Relaxed point defects in RuMg4Br4Cl6 (C2/m)

Each is one defect in a periodic cell, named by the atoms that it adds and removes. Nearby atoms may have rearranged, and its site needn't be the most stable one. Unless it was free, the lattice is the bulk crystal's, which may come from another functional.

Ru in place of one Cl atom (Br16Cl23Mg16Ru5, charge -2, atomic moments summing to 1 μB), relaxed in r2SCAN+rVV10:
60
Lattice="-6.326 7.3872 5.9346 -6.326 -7.3872 5.9346 3.1937 -1.8468 11.9105" pbc="T T T"
Cl -2.069 -0.01 4.554
Mg -3.132 -1.857 5.928
Mg 0.011 -0.008 5.924
Mg -3.156 1.813 5.897
Cl -1.016 -1.854 7.265
Br -7.342 1.869 7.32
Cl -1.029 1.855 7.252
Br -7.324 5.501 7.301
Br -7.375 -5.503 7.379
Br -4.252 -3.71 7.415
Br -7.417 -1.955 7.404
Br -4.246 -0.001 7.412
Br -4.25 3.686 7.374
Cl -5.279 -5.526 10.511
Cl -8.398 -3.711 10.477
Cl -2.149 -3.69 10.498
Cl -5.255 -1.85 10.525
Br 1.066 -1.781 10.469
Cl -8.398 -0.005 10.481
Cl -5.325 1.852 10.521
Cl -8.408 3.701 10.509
Cl -5.278 5.554 10.514
Cl -2.157 -0.004 10.596
Mg -3.165 -5.532 11.847
Mg -9.474 -1.829 11.812
Mg -6.264 0.059 11.819
Mg -9.454 1.838 11.837
Mg -6.271 3.642 11.825
Mg -6.285 -3.676 11.867
Mg -0.029 -3.649 11.865
Mg -3.136 -1.8 11.879
Mg -0.171 0.239 12.079
Mg -2.644 1.867 12.795
Cl -4.233 -7.367 13.183
Cl -1.092 -5.524 13.197
Cl -4.216 -3.698 13.196
Cl -7.354 -1.844 13.17
Cl -7.368 1.845 13.225
Cl -1.113 -1.942 13.282
Br -10.564 -0.02 13.328
Cl -4.263 -0.041 13.285
Cl -4.271 3.759 13.272
Ru -0.387 1.94 14.144
Br -2.057 3.585 16.246
Br -5.184 -5.553 16.281
Br -2.078 0.032 16.298
Br -5.229 1.838 16.31
Br -2.117 -7.382 16.396
Br -2.125 -3.716 16.42
Br -5.271 -1.927 16.419
Cl -8.476 0.031 16.421
Cl -8.506 -3.637 16.47
Ru -3.145 -5.556 17.828
Mg -9.48 -1.865 17.791
Ru -3.152 -1.863 17.842
Mg -6.368 -0.025 17.809
Ru -3.129 1.829 17.775
Ru -3.127 5.521 17.81
Mg -6.515 -3.88 17.921
Cl -7.468 -1.719 19.201

Ru in place of one Br atom (Br15Cl24Mg16Ru5, charge +1, atomic moments summing to 1.8 μB), loosely relaxed in r2SCAN+rVV10:
60
Lattice="-6.326 7.3872 5.9346 -6.326 -7.3872 5.9346 3.1937 -1.8468 11.9105" pbc="T T T"
Ru -0.095 0.09 0.122
Cl -2.034 0.046 4.547
Mg -3.08 -1.804 5.884
Ru -6.339 -0.011 5.986
Mg 0.035 0.002 5.956
Mg -3.093 1.85 5.957
Ru -6.341 3.71 5.983
Ru -6.406 -3.789 6.061
Ru -7.024 -5.538 7.288
Cl -1.029 -1.844 7.292
Cl -0.999 1.85 7.306
Br -4.26 -3.677 7.421
Br -7.356 -1.869 7.402
Br -4.235 -0.013 7.428
Br -7.345 1.85 7.393
Br -4.237 3.712 7.424
Br -7.367 5.565 7.399
Br 1.145 -1.876 10.445
Cl -5.272 -5.541 10.5
Cl -8.357 -3.734 10.479
Cl -2.134 -3.691 10.528
Cl -5.254 -1.845 10.537
Cl -8.388 0.005 10.516
Cl -5.259 1.841 10.546
Cl -8.396 3.689 10.517
Cl -5.268 5.543 10.536
Cl -2.092 0.002 10.555
Mg -9.402 -1.882 11.821
Mg -3.172 -5.543 11.877
Mg -6.282 -3.69 11.89
Mg -0.092 -3.719 11.932
Mg -3.162 -1.836 11.891
Mg -6.278 -0.002 11.897
Mg -9.379 1.843 11.866
Mg -3.165 1.837 11.898
Mg -6.283 3.691 11.891
Mg -0.01 -0.002 11.96
Cl -4.216 -7.377 13.234
Cl -4.203 -3.702 13.229
Cl -7.351 -1.849 13.224
Cl -4.205 3.694 13.245
Cl -1.1 -5.551 13.286
Cl -1.065 -1.853 13.272
Cl -4.194 -0.005 13.251
Cl -7.344 1.847 13.251
Cl -1.058 1.844 13.28
Br -10.595 -0.01 13.364
Br -5.172 -5.512 16.38
Br -2.088 -3.619 16.394
Br -5.214 -1.858 16.404
Br -5.214 1.858 16.399
Br -2.08 3.626 16.395
Br -2.18 -7.387 16.463
Cl -8.455 -3.7 16.479
Cl -8.459 -0.003 16.472
Br -2.153 0.002 16.479
Mg -9.506 -1.848 17.824
Mg -6.414 -3.671 17.874
Mg -6.382 0 17.863
Cl -7.426 -1.835 19.225

Ru in place of one Br atom (Br15Cl24Mg16Ru5, charge +3), relaxed in r2SCAN+rVV10:
60
Lattice="-6.326 7.3872 5.9346 -6.326 -7.3872 5.9346 3.1937 -1.8468 11.9105" pbc="T T T"
Cl -2.061 0.054 4.515
Mg -3.02 -1.807 5.876
Mg 0.038 -0.005 5.938
Ru -6.333 -0.045 5.975
Mg -3.044 1.85 5.97
Ru -6.332 3.739 5.973
Ru -6.405 -7.281 6.096
Ru -6.405 -3.796 6.101
Ru -6.873 -5.54 7.342
Cl -1.022 -1.836 7.294
Br -7.304 1.848 7.343
Cl -0.985 1.849 7.296
Br -4.255 -3.662 7.443
Br -4.241 -0.023 7.413
Br -4.242 3.721 7.413
Br -7.364 5.58 7.446
Br -7.363 -1.883 7.453
Cl -5.344 -5.537 10.409
Cl -8.385 -3.745 10.449
Cl -2.125 -3.677 10.512
Br 1.164 -1.851 10.497
Cl -5.272 -1.84 10.527
Cl -8.406 0.007 10.512
Cl -2.105 0.003 10.542
Cl -5.272 1.841 10.542
Cl -8.406 3.69 10.511
Cl -5.281 5.535 10.52
Mg -3.185 -5.545 11.818
Mg -9.345 -1.885 11.808
Mg -6.282 -3.684 11.878
Mg -0.141 -3.72 11.949
Mg -3.19 -1.838 11.88
Mg -6.268 0 11.906
Mg -9.312 1.848 11.884
Mg -3.193 1.839 11.899
Mg -6.267 3.691 11.9
Mg -0.111 0 11.958
Cl -4.212 -7.354 13.194
Cl -4.199 -3.729 13.197
Cl -7.351 -1.856 13.227
Cl -1.096 -5.565 13.269
Cl -1.055 -1.842 13.294
Cl -4.189 -0.011 13.258
Cl -7.327 1.849 13.275
Cl -1.05 1.829 13.311
Cl -4.193 3.705 13.252
Br -10.583 -0.027 13.375
Br -5.163 -5.532 16.44
Br -2.111 -3.668 16.414
Br -5.205 -1.889 16.406
Cl -8.464 -0.005 16.424
Br -5.201 1.882 16.401
Br -2.11 3.67 16.415
Br -2.167 -7.384 16.484
Cl -8.452 -3.713 16.478
Br -2.191 -0.001 16.512
Mg -9.523 -1.847 17.801
Mg -6.436 0 17.818
Mg -6.473 -3.669 17.902
Cl -7.42 -1.812 19.22

Ru in place of one Br atom (Br15Cl24Mg16Ru5, charge -1, atomic moments summing to 3.7 μB), loosely relaxed in r2SCAN+rVV10:
60
Lattice="-6.326 7.3872 5.9346 -6.326 -7.3872 5.9346 3.1937 -1.8468 11.9105" pbc="T T T"
Ru -0.071 0.078 0.093
Cl -2.043 0.006 4.572
Mg 0.029 0.003 5.949
Mg -3.113 1.837 5.918
Mg -3.122 -1.861 5.953
Ru -6.346 -0.011 5.98
Ru -6.331 3.695 5.958
Ru -6.455 -3.815 6.087
Cl -0.982 -1.822 7.299
Cl -1.025 1.85 7.274
Ru -7.07 -5.518 7.377
Br -7.418 -1.8 7.441
Br -4.249 0.006 7.436
Br -7.352 1.857 7.378
Br -4.24 3.692 7.415
Br -7.335 5.553 7.367
Br -4.047 -3.668 7.549
Br 1.134 -1.883 10.41
Cl -5.259 -5.542 10.522
Cl -8.354 -3.723 10.489
Cl -5.252 -1.842 10.549
Cl -8.383 0.02 10.543
Cl -5.255 1.844 10.542
Cl -8.375 3.691 10.53
Cl -5.265 5.542 10.536
Cl -2.113 -3.7 10.56
Cl -2.116 -0.015 10.574
Mg -9.443 -1.854 11.824
Mg -3.159 -5.533 11.893
Mg -6.292 -3.691 11.882
Mg -0.034 -3.662 11.937
Mg -3.139 -1.828 11.9
Mg -6.295 0 11.893
Mg -3.145 1.833 11.881
Mg -9.461 1.877 11.914
Mg -6.298 3.69 11.9
Mg 0.16 0.053 11.977
Cl -4.21 -7.376 13.229
Cl -4.211 -3.693 13.228
Cl -7.351 -1.859 13.226
Cl -7.309 1.832 13.249
Cl -4.217 3.691 13.238
Cl -1.086 -5.543 13.275
Cl -1.084 -1.852 13.269
Cl -4.216 0.002 13.25
Cl -1.11 1.871 13.266
Br -10.575 -0.025 13.361
Br -5.422 -5.487 16.198
Br -2.117 -7.441 16.442
Br -2.095 -3.659 16.43
Br -5.215 -1.839 16.387
Br -2.14 -0.018 16.443
Br -5.219 1.845 16.399
Br -2.067 3.6 16.369
Cl -8.499 -3.665 16.472
Cl -8.462 0.008 16.472
Mg -6.353 -3.737 17.831
Mg -9.503 -1.848 17.83
Mg -6.375 -0.008 17.865
Cl -7.431 -1.847 19.186

Ru in place of one Br atom (Br15Cl24Mg16Ru5, charge -3), loosely relaxed in r2SCAN+rVV10:
60
Lattice="-6.326 7.3872 5.9346 -6.326 -7.3872 5.9346 3.1937 -1.8468 11.9105" pbc="T T T"
Cl -2.024 -0.009 4.584
Mg 0.026 -0.002 5.934
Mg -3.12 1.846 5.88
Mg -3.167 -1.872 5.956
Ru -6.316 0.055 5.96
Ru -6.315 3.637 5.962
Ru -6.954 -5.536 7.148
Cl -0.994 -1.817 7.288
Cl -1.003 1.845 7.268
Br -7.361 -1.742 7.436
Br -4.194 0.036 7.444
Br -4.2 3.66 7.44
Br -7.355 5.465 7.422
Br -7.385 1.852 7.459
Br -4.076 -3.656 7.568
Br 0.926 -1.899 10.264
Cl -5.241 -5.545 10.537
Cl -8.343 -3.678 10.526
Cl -5.255 5.525 10.55
Cl -2.14 -3.725 10.563
Cl -5.255 -1.828 10.557
Cl -8.375 0.018 10.587
Cl -2.152 0.003 10.574
Cl -5.264 1.847 10.561
Cl -8.382 3.668 10.578
Mg -3.149 -5.537 11.901
Mg -6.292 -3.692 11.875
Mg 0.048 -3.643 11.93
Mg -9.486 -1.819 11.901
Mg -3.135 -1.835 11.876
Ru 2.93 -1.753 11.914
Mg -6.318 0.011 11.929
Mg -9.599 1.847 11.938
Mg -3.142 1.838 11.877
Mg -6.325 3.684 11.92
Mg 0.23 0 12.127
Cl -4.216 -7.388 13.226
Cl -4.219 -3.691 13.228
Cl -4.219 3.689 13.235
Cl -1.095 -5.534 13.255
Cl -7.302 -1.876 13.252
Cl -1.137 -1.898 13.262
Cl -4.218 0.002 13.25
Cl -7.3 1.85 13.271
Cl -1.136 1.905 13.255
Br -10.385 -0.035 13.516
Br -5.406 -5.492 16.187
Br -2.096 -7.39 16.338
Br -2.058 -3.631 16.398
Br -5.237 -1.828 16.371
Br -2.066 -0.006 16.357
Br -5.229 1.823 16.38
Br -2.049 3.621 16.401
Cl -8.488 -3.667 16.473
Cl -8.441 -0.004 16.51
Mg -9.485 -1.857 17.833
Ru -3.432 -5.613 17.868
Mg -6.272 -3.748 17.857
Mg -6.324 -0.003 17.901
Cl -7.427 -1.863 19.18

Ru in place of one Br atom (Br15Cl24Mg16Ru5, charge -2, atomic moments summing to 2.7 μB), loosely relaxed in r2SCAN+rVV10:
60
Lattice="-6.326 7.3872 5.9346 -6.326 -7.3872 5.9346 3.1937 -1.8468 11.9105" pbc="T T T"
Cl -2.035 0.009 4.586
Mg -3.12 -1.862 5.938
Mg 0.029 0.003 5.94
Mg -3.113 1.848 5.913
Ru -6.339 -0.009 5.979
Ru -6.339 3.702 5.981
Ru -6.967 -5.543 7.154
Cl -0.989 -1.815 7.283
Cl -1.016 1.846 7.282
Br -4.237 0.011 7.434
Br -7.349 1.846 7.386
Br -4.238 3.684 7.438
Br -4.044 -3.645 7.541
Br -7.427 -1.773 7.452
Br -7.419 5.475 7.45
Br 0.92 -1.896 10.266
Cl -5.251 -5.543 10.536
Cl -8.357 -3.693 10.531
Cl -5.256 -1.836 10.547
Cl -5.257 1.846 10.547
Cl -8.372 3.673 10.544
Cl -5.259 5.535 10.539
Cl -2.148 -3.724 10.554
Cl -8.364 0.013 10.555
Cl -2.146 0.002 10.577
Mg -3.159 -5.537 11.899
Mg -6.289 -3.695 11.88
Mg -0.012 -3.637 11.91
Mg -9.44 -1.828 11.888
Mg -3.145 -1.832 11.878
Mg -6.303 0.005 11.913
Mg -9.515 1.847 11.941
Mg -3.15 1.834 11.881
Mg -6.31 3.69 11.904
Ru 3 -1.806 11.989
Mg 0.195 -0.001 12.068
Cl -4.211 -7.384 13.228
Cl -4.216 -3.694 13.23
Cl -7.296 -1.875 13.249
Cl -4.215 3.693 13.233
Cl -1.091 -5.54 13.258
Cl -1.133 -1.878 13.264
Cl -4.22 -0.001 13.253
Cl -7.288 1.85 13.258
Cl -1.131 1.884 13.259
Br -10.367 -0.043 13.483
Br -5.408 -5.494 16.202
Br -2.085 -7.394 16.403
Br -2.045 -3.589 16.382
Br -5.216 -1.84 16.388
Br -2.121 0.001 16.436
Br -5.215 1.84 16.391
Br -2.038 3.59 16.391
Cl -8.492 -3.666 16.467
Cl -8.445 -0.001 16.494
Mg -6.341 -3.749 17.836
Mg -9.496 -1.851 17.83
Ru -3.317 -5.583 17.938
Mg -6.361 0 17.875
Cl -7.425 -1.853 19.184
